Relaxed surfaces of KGa2TiSbO8 (P42/m)

Miller indices refer to the conventional cell with roughly a = 10.1 Å, c = 6.0 Å. A slab's termination, or an adsorbate's site, needn't be the most stable one. Unless it was free, the lattice is the bulk crystal's, which may come from another functional.

A (100) slab (16 Ga, 8 K, 64 O, 8 Sb and 8 Ti atoms), relaxed in r2SCAN:
104
Lattice="6.057 0 0 0 10.0735 0 0 0 35.7071" pbc="T T F"
O 1.521 8.339 8.105
O 4.548 8.292 8.113
K 4.554 5.076 8.257
O 0.006 0.418 9.137
Ti 3.024 8.484 9.127
O 3.024 0.441 9.182
O 6.033 2.856 9.395
O 3.042 2.958 9.361
Sb 0.008 8.522 9.352
Ga 1.507 1.596 9.456
Ga 4.547 1.552 9.494
O 6.051 6.586 9.832
O 3.058 6.671 9.866
O 1.486 8.62 10.718
O 4.6 8.658 10.733
O 4.561 4.62 11.136
Ga 1.527 6.638 11.1
O 1.499 4.618 11.168
Ga 4.547 6.701 11.164
Sb 3.03 3.358 11.316
O 1.534 1.99 11.35
O 4.515 1.98 11.376
Ti 0.004 3.443 11.365
O 0.01 6.738 12.417
O 3.028 6.707 12.392
K 3.023 9.892 12.635
K 6.055 10.055 12.868
O 3.028 3.418 13.239
O 6.054 3.375 13.219
Ti 0.002 6.721 14.287
Sb 3.029 6.704 14.333
O 1.532 8.049 14.325
O 4.527 8.047 14.319
Ga 1.525 3.514 14.495
Ga 4.53 3.513 14.496
O 1.492 5.449 14.474
O 4.566 5.449 14.472
O 1.493 1.499 14.839
O 4.563 1.498 14.84
O 3.028 3.421 15.767
O 0 3.468 15.843
Ti 3.028 1.448 16.139
Sb 0 1.514 16.194
O 0 7.119 16.244
O 0 9.653 16.221
O 3.029 9.651 16.179
O 3.03 7.029 16.286
Ga 1.507 8.399 16.337
Ga 4.55 8.399 16.336
O 1.543 1.661 17.434
O 4.513 1.662 17.435
K 1.516 5.034 17.851
K 4.541 5.039 17.856
O 1.544 8.412 18.272
O 4.514 8.412 18.273
Ga 1.507 1.674 19.371
Ga 4.55 1.674 19.37
O 3.027 3.045 19.421
O 0 0.42 19.486
O 3.028 0.423 19.528
O 0 2.954 19.463
Sb 0 8.559 19.513
Ti 3.029 8.625 19.568
O 0 6.606 19.864
O 3.029 6.652 19.94
O 1.494 8.575 20.867
O 4.564 8.575 20.869
O 1.491 4.625 21.235
O 4.565 4.625 21.233
Ga 1.527 6.56 21.211
Ga 4.532 6.56 21.212
O 1.53 2.026 21.388
O 4.525 2.025 21.382
Sb 3.028 3.369 21.374
Ti 6.055 3.352 21.42
O 0.003 6.699 22.489
O 3.029 6.655 22.468
K 0.002 0.019 22.839
K 3.034 0.182 23.072
O 6.047 3.336 23.29
O 3.029 3.367 23.315
Ti 6.053 6.631 24.342
O 1.542 8.094 24.332
Sb 3.027 6.715 24.391
O 4.523 8.083 24.357
Ga 1.509 3.373 24.543
O 4.558 5.456 24.539
Ga 4.529 3.435 24.607
O 1.496 5.454 24.571
O 1.457 1.416 24.974
O 4.571 1.453 24.989
O 2.999 3.402 25.841
O 0.006 3.487 25.875
Ga 1.51 8.521 26.213
O 3.015 7.116 26.346
O 0.024 7.218 26.312
Ga 4.55 8.478 26.251
Sb 6.049 1.552 26.355
O 3.033 9.632 26.525
Ti 3.033 1.589 26.58
O 6.051 9.655 26.571
K 1.503 4.997 27.45
O 4.535 1.734 27.602
O 1.509 1.782 27.594

A (101) slab (16 Ga, 8 K, 64 O, 8 Sb and 8 Ti atoms), relaxed in r2SCAN with the first 42 atoms held:
104
Lattice="10.0735 0 0 0 11.7543 0 0 0 26.8933" pbc="T T F"
Sb 6.705 5.981 11.354
O 2.024 2.629 11.623
Ga 8.409 8.473 11.63
O 4.624 2.466 11.672
Ga 6.564 2.478 11.701
O 8.579 2.158 11.867
O 3.404 5.039 11.921
K 0 4.682 12.136
O 6.67 4.324 12.351
O 1.495 7.205 12.405
Ga 1.665 0.89 12.641
O 8.05 6.735 12.649
Ga 3.51 6.885 12.571
O 5.45 6.898 12.599
Sb 3.369 3.382 12.917
Sb 1.516 9.13 12.995
O 7.125 9.17 12.971
O 9.656 9.159 12.977
O 3.467 8.845 13.166
O 8.413 11.706 13.242
K 5.037 11.339 13.434
O 6.657 2.155 13.655
O 1.66 10.998 13.668
O 3.037 1.71 13.922
O 0.416 1.806 13.865
Ti 8.605 1.808 13.864
Ti 6.72 7.501 13.975
O 2.024 4.172 14.19
Ga 8.409 10.027 14.215
Ga 6.564 4.032 14.286
O 4.624 4.052 14.31
O 8.579 3.736 14.491
O 3.355 6.599 14.517
K 0 6.242 14.731
O 6.719 5.886 14.946
O 1.495 8.748 14.972
Ga 1.665 2.457 15.247
O 5.45 8.433 15.152
Ga 3.51 8.452 15.177
O 8.05 8.312 15.273
Ti 3.353 4.984 15.488
O 7.037 10.774 15.54
O 7.817 5.959 7.838
O 7.132 11.443 7.813
O 8.191 8.895 7.968
O 7.287 2.975 8.359
O 0.334 10.627 8.446
Ti 8.545 10.543 8.528
Ga 6.862 1.195 8.808
Ti 7.021 4.666 8.79
Ga 8.283 7.38 8.891
O 5.033 1.496 9.078
K 0.267 3.037 9.235
O 3.246 3.569 9.316
O 8.726 0.812 9.419
O 2.668 0.21 9.845
O 1.47 5.669 9.831
O 5.486 5.278 9.871
Ga 1.151 10.842 10.002
Ti 3.668 1.958 10.057
Ga 3.424 5.244 10.054
O 9.638 7.643 10.223
O 8.058 4.959 10.273
O 7.038 7.64 10.346
K 4.925 9.503 10.448
O 3.402 7.162 10.51
Ti 1.422 7.296 10.498
O 8.341 10.174 10.527
O 6.624 0.735 10.955
O 1.701 9.36 10.969
O 3.191 0.222 11.228
Sb 8.531 0.264 11.267
O 0.422 0.122 11.37
O 9.694 10.726 15.433
Ti 1.485 10.631 15.614
O 3.427 10.401 15.686
O 8.398 1.487 15.874
K 5.003 1.3 16.12
O 1.662 0.776 16.188
O 6.597 3.57 16.278
O 3.001 3.195 16.406
Sb 8.544 3.401 16.432
O 0.409 3.342 16.592
Sb 6.681 9.126 16.7
O 2.126 5.661 16.849
Ga 6.616 5.736 16.808
Ga 8.579 11.402 16.79
O 4.713 5.472 16.894
O 3.272 8.194 17.097
O 8.397 5.111 17.313
O 1.36 10.27 17.471
O 6.701 7.39 17.594
K 9.877 7.981 17.638
Ga 3.584 10.041 17.563
O 8.142 9.868 17.744
Ga 1.909 3.748 17.833
O 5.385 10.05 17.789
Sb 1.381 0.463 18.101
O 9.552 0.515 18.173
Sb 3.496 6.391 18.246
O 3.164 11.615 18.631
O 1.647 2.183 18.889
O 2.859 4.625 19.115
K 3.928 2.313 19.986

A (111) slab (24 Ga, 12 K, 96 O, 12 Sb and 12 Ti atoms), relaxed in r2SCAN with the first 71 atoms held:
156
Lattice="11.7543 0 0 3.1211 11.3323 0 0 0 30.1411" pbc="T T F"
O 7.43 2.264 11.987
Ga 3.281 4.14 12.143
K 0.415 0.316 12.202
Ga 12.418 7.82 12.269
O 9.596 4.182 12.431
O 8.276 9.657 12.394
Ti 4.199 7.485 12.492
O 2.584 2.385 12.747
O 11.55 6.144 12.798
O 10.824 10.88 12.792
O 5.02 3.354 12.884
O 9.599 1.655 13.141
O 2.342 7.371 13.133
Ga 6.423 9.493 13.052
Ti 9.892 9.211 13.257
K 7.073 5.388 13.355
Ti 4.254 1.565 13.454
O 11.803 3.405 13.578
O 4.546 9.121 13.57
Ga 7.722 1.283 13.659
O 9.125 7.422 13.826
O 2.595 4.632 13.912
O 6.443 11.228 13.918
O 11.561 8.391 13.964
Ti 9.946 3.291 14.219
O 5.869 1.119 14.316
O 4.549 6.594 14.279
Ga 1.727 2.956 14.441
K 13.73 10.46 14.509
Ga 10.864 6.636 14.567
O 6.715 8.512 14.723
O 8.018 2.981 14.764
Sb 2.625 6.342 14.814
O 0.98 1.129 14.99
O 9.948 4.966 15.083
O 9.289 9.71 15.061
O 3.442 2.152 15.217
Ga 4.869 8.309 15.349
O 8.115 0.4 15.465
O 12.51 6.162 15.478
Sb 8.372 8.025 15.593
Sb 2.652 0.373 15.732
K 5.512 4.199 15.662
O 10.268 2.236 15.847
O 2.909 7.998 15.859
Ga 6.155 0.089 15.975
O 7.582 6.246 16.108
O 1.076 3.432 16.242
O 10.044 7.269 16.334
O 4.856 10.02 16.263
Sb 8.399 2.056 16.511
O 3.006 5.418 16.561
O 7.43 11.218 16.602
Ga 11.914 1.762 16.758
K 12.169 9.271 16.816
Ga 9.297 5.442 16.884
O 6.475 1.805 17.046
O 5.155 7.28 17.009
Ti 12.832 5.107 17.106
O 11.217 0.007 17.361
O 8.429 3.767 17.413
O 7.703 8.502 17.406
O 1.899 0.976 17.499
O 10.976 4.993 17.747
Ga 3.302 7.115 17.666
O 9.599 10.61 17.755
Ti 6.77 6.833 17.871
K 3.951 3.01 17.97
Ti 4.254 10.519 18.068
O 8.682 1.027 18.192
O 13.179 6.743 18.184
O 8.067 0.329 7.761
O 5.794 4.744 8.174
K 9.904 8.768 8.164
O 10.479 1.925 8.275
O 12.331 4.382 8.32
K 2.796 2.469 8.398
Ti 9.8 0.325 8.595
O 8.985 4.38 8.622
Ga 6.526 0.628 8.65
O 4.73 0.404 8.821
Ga 10.714 3.708 8.905
O 2.964 5.543 8.908
O 14.386 10.52 8.941
Ti 7.226 4.137 8.97
O 5.557 7.074 9.19
O 12.095 9.663 9.31
O 6.717 2.344 9.399
Ga 4.661 5.465 9.603
Ti 13.083 5.567 9.552
O 7.601 8.974 9.636
Ga 13.886 9.056 10
O 11.053 5.411 10.227
O 9.772 10.815 10.174
Sb 5.827 8.596 10.252
O 9.194 0.749 10.429
O 4.199 3.598 10.366
O 13.105 7.343 10.39
Ga 7.856 10.749 10.508
O 10.978 2.839 10.741
O 6.775 4.549 10.729
O 3.875 8.588 10.848
K 8.852 6.737 10.969
Sb 11.455 10.354 10.987
Sb 5.787 2.794 11.13
O 1.604 4.508 11.182
O 5.998 10.355 11.169
Ga 9.292 2.348 11.454
O 4.869 1.092 11.642
O 4.165 5.841 11.607
O 10.699 8.59 11.565
Sb 11.478 4.457 11.845
O 13.164 9.664 11.767
O 6.14 7.756 12.01
Ga 7.717 10.237 18.248
O 5.979 5.012 18.419
O 11.236 2.288 18.586
O 8.414 6.041 18.565
O 3.402 8.806 18.596
Ti 6.842 0.896 18.758
K 10.429 7.956 18.947
O 5.911 10.13 18.901
Ga 10.432 0.539 18.988
O 1.469 4.276 19.008
Ga 7.716 4.271 19.114
O 4.954 0.646 19.345
O 3.586 6.043 19.422
Sb 11.342 3.994 19.547
O 12.746 9.965 19.459
O 6.91 2.552 19.708
O 6.146 7.338 19.791
O 3.385 11.044 19.808
Ga 13.355 6.111 19.915
O 9.363 3.919 20.014
O 8.099 9.392 20.134
Sb 5.273 5.556 20.19
O 11.548 5.713 20.43
Sb 2.667 9.211 20.488
Ga 6.037 9.197 20.527
O 10.248 10.996 20.629
O 9.541 1.051 20.668
O 7.016 4.963 20.872
O 13.6 7.556 20.981
Ga 12.012 10.671 21.04
Sb 8.272 11.162 21.101
O 4.683 4.005 21.175
O 4.392 8.974 21.344
Ti 9.467 2.687 21.402
O 11.286 3.089 21.398
K 9.054 6.394 21.402
Ga 6.309 2.991 21.485
O 6.6 10.586 21.832
O 13.431 10.079 22.012
K 1.122 0.638 22.101
O 5.467 1.405 22.119
O 7.998 2.932 22.394

A (101) slab (16 Ga, 8 K, 64 O, 8 Sb and 8 Ti atoms), relaxed in r2SCAN with the first 43 atoms held:
104
Lattice="10.0735 0 0 0 11.7543 0 0 0 27.0251" pbc="T T F"
Ga 1.665 0.89 11.423
O 8.05 6.735 11.43
Sb 3.369 3.382 11.699
Sb 1.516 9.13 11.777
O 7.125 9.17 11.752
O 9.656 9.159 11.759
O 3.467 8.845 11.948
O 8.413 11.706 12.023
K 5.037 11.339 12.215
O 6.657 2.155 12.436
O 1.66 10.998 12.449
O 0.416 1.806 12.646
Ti 8.605 1.808 12.645
O 3.037 1.71 12.704
Ti 6.72 7.501 12.756
O 2.024 4.172 12.971
Ga 8.409 10.027 12.996
Ga 6.564 4.032 13.067
O 4.624 4.052 13.092
O 8.579 3.736 13.272
O 3.355 6.599 13.298
K 0 6.242 13.513
O 6.719 5.886 13.727
O 1.495 8.748 13.753
O 5.45 8.433 13.933
Ga 1.665 2.457 14.029
Ga 3.51 8.452 13.958
O 8.05 8.312 14.054
Ti 3.353 4.984 14.269
O 7.037 10.774 14.321
Ti 1.468 10.677 14.38
O 9.657 10.678 14.379
O 8.413 1.486 14.576
O 3.416 10.33 14.589
K 5.037 1.145 14.81
O 1.66 0.779 15.002
O 6.606 3.64 15.077
Sb 8.557 3.355 15.249
O 0.417 3.325 15.266
O 2.948 3.315 15.273
Sb 6.705 9.102 15.327
O 2.024 5.75 15.595
Ga 8.409 11.594 15.602
K 1.029 3.641 7.098
O 2.334 0.783 7.901
O 3.356 3.508 8.16
O 1.726 5.77 8.363
O 5.468 5.289 8.733
Ga 3.585 5.347 8.873
Ti 3.22 1.971 9.049
O 7.089 7.624 9.149
Ga 1.853 11.207 9.125
Ti 1.466 7.357 9.253
O 9.822 7.677 9.257
O 8.299 10.208 9.33
O 3.502 7.242 9.452
K 5.172 9.371 9.532
O 6.682 0.796 9.618
O 1.782 9.461 9.697
O 0.368 0.268 9.972
Sb 8.469 0.16 10.095
Sb 6.567 6.067 10.098
O 3.082 0.223 10.283
Ga 8.419 8.49 10.298
O 4.637 2.508 10.407
O 1.994 2.626 10.365
O 8.589 2.129 10.635
Ga 6.537 2.432 10.579
O 3.358 5.043 10.742
K 10.027 4.475 10.923
O 6.845 4.308 10.962
O 1.506 7.187 11.193
Ga 3.5 6.899 11.394
O 5.41 6.877 11.432
O 4.661 5.61 15.542
Ga 6.574 5.571 15.673
O 8.558 5.286 15.798
O 3.252 8.168 16.018
O 6.687 7.43 16.255
O 1.481 10.353 16.338
Ga 3.559 10.039 16.452
O 8.079 9.859 16.618
O 5.444 9.978 16.601
O 6.999 0.516 16.69
K 0.01 8.037 16.661
Ga 1.656 3.991 16.752
Sb 1.59 0.556 16.944
Sb 3.526 6.415 16.919
O 9.701 0.472 17.04
O 8.3 3.015 17.282
O 3.375 11.671 17.396
O 6.555 5.229 17.579
O 1.803 2.27 17.675
K 4.883 3.058 17.728
O 0.265 4.814 17.74
O 3.016 4.845 17.849
Ti 8.612 5.127 17.773
Ga 8.185 1.284 17.891
Ti 6.9 10.491 18.023
Ga 6.522 7.168 18.159
O 4.618 7.204 18.257
O 8.381 6.732 18.508
O 6.701 8.964 18.836
O 7.641 0.036 19.124

A (112) slab (32 Ga, 16 K, 128 O, 16 Sb and 16 Ti atoms), relaxed in r2SCAN with the first 88 atoms held:
208
Lattice="14.2461 0 0 0 15.4803 0 0 0 27.443" pbc="T T F"
O 2.488 3.3 11.477
O 9.611 11.053 11.507
K 7.123 2.962 11.638
Sb 8.433 6.931 11.596
K 0 10.703 11.638
Ti 1.333 14.713 11.579
Sb 12.936 6.734 11.68
Ti 5.79 14.433 11.698
O 11.758 2.612 11.769
O 4.635 10.365 11.8
O 6.819 5.878 12.044
O 2.078 6.009 11.988
O 13.915 13.709 12.006
O 9.235 13.781 11.975
Ga 10.782 9.499 12.143
Ga 3.659 1.764 12.154
O 11.544 5.498 12.206
O 4.456 13.207 12.219
O 2.679 8.764 12.435
O 9.802 1.044 12.481
Ti 3.409 4.781 12.51
Sb 10.578 12.5 12.519
O 0.374 0.679 12.627
O 7.497 8.406 12.596
O 5.028 0.487 12.664
O 12.151 8.246 12.709
O 9.746 3.859 12.902
O 2.524 11.575 12.913
K 0 3.555 13.032
Ga 1.305 7.517 12.999
K 7.123 11.295 13.032
Ga 8.428 15.252 12.988
Ga 5.818 7.338 13.075
Ga 12.941 15.073 13.064
O 4.5 3.25 13.161
O 11.722 11.015 13.151
O 13.872 6.431 13.437
O 9.218 6.623 13.4
O 2.095 14.344 13.354
Sb 3.669 10.09 13.544
O 6.749 14.184 13.467
Ti 10.837 2.328 13.553
O 4.444 6.066 13.583
O 11.567 13.826 13.628
O 9.79 9.383 13.845
O 2.702 1.611 13.858
Ga 10.587 5.346 13.909
Ga 3.464 13.091 13.92
O 7.427 1.232 14.019
O 12.168 1.101 14.075
O 5.011 8.809 14.089
O 0.331 8.881 14.058
O 2.488 4.498 14.294
O 9.611 12.225 14.264
Sb 1.31 0.376 14.383
K 7.123 4.147 14.425
Ti 8.456 8.157 14.366
K 0 11.887 14.425
Sb 5.813 0.179 14.467
Ti 12.913 7.877 14.485
O 11.758 3.81 14.587
O 4.635 11.537 14.556
O 2.112 7.226 14.762
O 6.792 7.153 14.793
O 13.942 14.803 14.831
O 9.201 14.934 14.775
Ga 3.659 2.944 14.93
Ga 10.782 10.689 14.941
O 11.58 6.652 15.006
O 4.421 14.423 14.993
O 9.802 2.209 15.222
Sb 3.454 5.945 15.306
O 2.679 9.969 15.268
Ti 10.532 13.707 15.297
O 0.374 1.851 15.384
O 7.497 9.604 15.414
O 5.028 1.691 15.497
O 12.151 9.412 15.451
O 9.647 5.02 15.7
O 2.623 12.784 15.689
Ga 8.428 0.962 15.786
K 0 4.74 15.819
Ga 1.305 8.697 15.775
K 7.123 12.48 15.819
Ga 12.941 0.783 15.863
O 4.599 4.46 15.938
Ga 5.818 8.518 15.851
O 11.624 12.176 15.948
O 6.906 14.733 7.677
O 2.092 11.926 7.803
O 9.351 4.2 7.918
O 12.303 4.349 8.186
O 4.965 12.139 8.178
O 2.645 14.746 8.196
K 7.747 1.727 8.295
O 0.287 6.609 8.43
O 9.703 7.07 8.363
Ga 10.833 3.301 8.482
Ga 3.524 10.988 8.535
O 2.729 2.15 8.565
K 0.486 9.234 8.685
O 9.736 9.945 8.662
Sb 5.801 13.716 8.706
Ti 8.599 5.676 8.761
K 7.103 9.662 8.797
Sb 1.411 13.426 8.835
O 11.678 1.714 8.915
O 6.787 5.123 8.944
O 4.484 9.475 8.857
Ti 13.11 5.767 8.967
O 2.143 4.854 9.125
O 13.877 12.677 9.056
K 0.023 2.197 9.184
O 9.215 12.652 9.272
Ga 3.362 0.587 9.38
Ga 10.554 8.374 9.419
O 9.57 0.079 9.623
O 2.575 7.771 9.75
Ti 10.287 11.276 9.72
Sb 3.364 3.556 9.756
O 0.433 14.944 9.846
O 12.052 7.056 9.866
O 7.529 7.275 9.914
O 4.821 14.908 9.871
O 9.761 2.865 10.148
Ga 1.475 6.343 10.108
O 2.623 10.647 10.152
Ga 8.598 14.114 10.226
O 4.6 2.126 10.347
Ga 5.939 6.125 10.294
O 11.618 9.787 10.343
O 6.697 13.16 10.332
Ga 13.01 13.797 10.372
Ti 3.766 8.821 10.508
Sb 10.797 1.177 10.612
O 13.786 5.213 10.634
O 9.282 5.419 10.58
O 2.223 13.219 10.621
O 4.476 4.911 10.749
O 11.585 12.619 10.773
O 2.619 0.511 11.106
O 5.051 7.609 11.179
O 0.284 7.743 11.205
O 9.838 8.161 11.16
O 12.145 15.351 11.172
Ga 10.522 4.153 11.297
Ga 3.43 11.855 11.306
O 7.397 15.374 11.279
O 2.072 0.025 16.241
O 13.808 7.669 16.241
O 6.798 15.316 16.172
Sb 10.733 3.546 16.346
O 9.224 7.77 16.267
Ti 3.605 11.304 16.268
O 11.597 14.975 16.323
O 4.52 7.24 16.43
O 2.638 2.82 16.639
O 7.487 2.396 16.701
Ga 10.765 6.647 16.658
O 9.762 10.58 16.724
Ga 3.594 14.495 16.665
O 0.3 10.127 16.76
O 5.068 10.177 16.832
O 12.111 2.292 16.876
O 2.477 5.611 16.965
Ti 1.235 1.73 17.12
O 9.651 13.417 17.103
Sb 8.36 9.34 17.157
Sb 12.864 9.109 17.363
Ti 5.685 1.495 17.518
O 11.565 5.035 17.452
O 2.143 8.24 17.515
O 9.276 0.538 17.623
O 13.867 0.498 17.554
Ga 3.649 4.186 17.641
K 6.703 5.385 17.638
O 6.815 8.196 17.566
O 4.292 12.84 17.584
Ga 10.971 11.874 17.661
O 4.513 0.094 17.821
O 11.478 7.834 17.88
Ti 3.635 7.169 18.141
Sb 10.765 14.846 18.079
O 4.908 2.943 18.159
O 9.71 3.347 18.2
O 2.539 10.944 18.18
Ga 8.369 2.051 18.296
O 0.474 2.705 18.348
Ga 1.25 9.606 18.324
O 12.051 10.565 18.328
O 7.537 10.475 18.484
Ga 12.948 1.852 18.608
Ga 5.748 9.716 18.566
K 6.873 14.166 18.713
O 4.134 5.584 18.841
K 14.189 13.585 18.761
O 11.471 13.241 18.883
O 6.923 1.257 19.007
O 13.999 8.878 19.038
O 4.554 8.398 19.063
O 11.642 0.568 19.236
Ti 11.138 4.326 19.241
Sb 3.639 12.117 19.267
O 12.381 3.175 19.765
O 5.152 11.142 19.773
O 2.486 13.184 20.182
O 10.774 5.541 20.331
K 12.04 7.783 20.479

A (201) slab (24 Ga, 12 K, 96 O, 12 Sb and 12 Ti atoms), relaxed in r2SCAN with the first 65 atoms held:
156
Lattice="10.0735 0 0 0 15.7551 0 0 0 28.637" pbc="T T F"
Ga 3.51 0.45 12.074
O 5.45 0.423 12.058
O 3.416 2.43 12.052
O 3.355 14.237 12.062
O 8.05 0.349 12.212
Ga 1.665 8.23 12.172
K 0 13.971 12.382
Ga 8.409 3.958 12.592
O 2.024 11.839 12.553
O 6.657 9.758 12.713
Ga 6.564 11.738 12.69
O 4.624 11.765 12.707
O 6.719 13.705 12.702
O 8.413 7.541 13.049
O 0.416 9.498 13.025
Ti 8.605 9.499 13.024
O 8.579 11.526 12.981
O 3.037 9.426 13.112
Sb 6.705 1.514 13.153
K 5.037 7.258 13.35
Ti 3.353 13.033 13.511
O 9.656 5.05 13.638
O 7.125 5.058 13.628
O 1.495 3.016 13.741
Sb 1.516 5.027 13.665
O 1.66 7.013 13.684
O 3.467 4.815 13.92
O 3.404 0.812 13.998
Ga 3.51 2.769 14.003
O 5.45 2.79 14.026
O 8.05 2.652 14.127
Ga 1.665 10.568 14.117
K 0 0.545 14.319
Ga 8.409 6.277 14.52
O 2.024 14.193 14.51
O 6.67 0.278 14.639
O 4.624 14.055 14.611
Ga 6.564 14.076 14.634
O 6.606 12.03 14.717
O 8.579 13.829 14.896
O 8.413 9.832 14.953
O 0.417 11.795 14.999
O 2.948 11.787 15.009
Sb 8.557 11.817 14.972
Ti 6.72 3.812 15.126
K 5.037 9.587 15.287
O 7.037 7.419 15.525
Sb 3.369 15.33 15.484
Ti 1.468 7.346 15.613
O 9.657 7.347 15.612
O 1.66 9.304 15.588
O 1.495 5.319 15.656
O 3.355 3.14 15.935
Ga 3.51 5.107 15.947
O 5.45 5.08 15.93
O 3.416 7.087 15.924
Ga 1.665 12.887 16.045
O 8.05 5.006 16.084
K 0 2.873 16.255
O 2.024 0.741 16.425
Ga 8.409 8.615 16.465
Ga 6.564 0.64 16.563
O 4.624 0.667 16.579
O 6.719 2.607 16.575
O 6.657 14.415 16.585
K 0.916 9.805 6.798
O 1.886 12.123 7.426
O 9.72 13.998 7.799
O 1.958 15.645 7.77
Ti 1.376 13.856 7.938
K 5.135 0.174 8.03
O 5.317 11.112 7.959
O 7.094 13.704 8.003
O 3.042 9.6 8.168
Ga 3.463 11.477 8.201
O 4.126 13.4 8.356
O 2.3 6.934 8.864
Ga 8.45 14.799 8.921
Sb 5.944 12.588 8.993
O 7.282 0.431 9.626
Sb 1.608 0.469 9.636
O 9.74 0.511 9.552
Ti 3.1 8.463 9.551
O 1.763 2.417 9.743
O 1.563 14.042 9.795
O 3.492 0.119 10.058
O 3.388 11.881 10.128
Ga 3.516 13.889 10.204
Ga 1.793 6.114 10.443
O 5.468 13.885 10.375
O 6.671 7.584 10.48
O 6.664 11.364 10.471
K 9.886 11.471 10.485
O 8.262 13.861 10.522
O 4.583 9.402 10.629
O 1.949 9.535 10.642
Ga 8.487 1.505 10.721
Ga 6.504 9.455 10.832
O 8.273 5.249 11.045
O 0.332 7.185 10.989
O 8.561 9.179 11.036
Sb 8.442 7.117 11.151
O 3.031 7.218 11.289
Ti 6.87 14.811 11.275
K 5.156 4.451 11.48
Ti 1.541 2.659 11.575
O 7.124 2.733 11.623
O 9.675 2.735 11.6
O 1.698 4.694 11.602
Sb 3.367 10.662 11.622
O 1.492 0.66 11.676
O 8.585 0.421 16.938
Sb 6.719 6.191 17.041
O 8.387 12.158 16.997
O 0.411 14.104 17.018
O 2.958 14.099 16.991
Ti 8.543 14.199 17.077
O 7.045 9.656 17.282
K 4.917 12.408 17.343
Ti 3.208 2.044 17.398
Sb 1.622 9.719 17.501
O 1.499 7.663 17.565
O 9.736 9.686 17.621
O 1.827 11.589 17.56
Ga 3.587 7.375 17.818
Ga 1.581 15.348 17.918
O 8.127 7.328 17.972
O 5.494 7.457 17.985
O 1.808 2.97 18.113
O 3.393 9.249 18.146
O 4.615 2.98 18.236
O 3.421 5.479 18.157
Ga 8.254 10.745 18.176
Ga 6.572 2.953 18.458
O 6.695 4.958 18.515
O 6.578 0.952 18.556
K 0.186 5.491 18.653
O 8.514 2.754 18.847
O 8.317 14.424 18.879
Sb 8.466 0.631 19.006
O 2.808 0.656 18.995
O 0.339 0.558 19.066
Ti 6.985 8.406 19.119
Ga 1.643 2.039 19.731
Sb 4.173 4.259 19.661
O 7.701 9.998 19.744
O 5.944 3.416 20.275
O 7.014 7.27 20.429
Ga 6.665 5.41 20.471
O 3.003 3.131 20.611
K 4.985 0.919 20.692
Ti 8.714 2.953 20.739
O 4.802 5.74 20.668
O 0.376 2.803 20.839
O 8.096 1.15 20.864
O 8.214 4.658 21.11
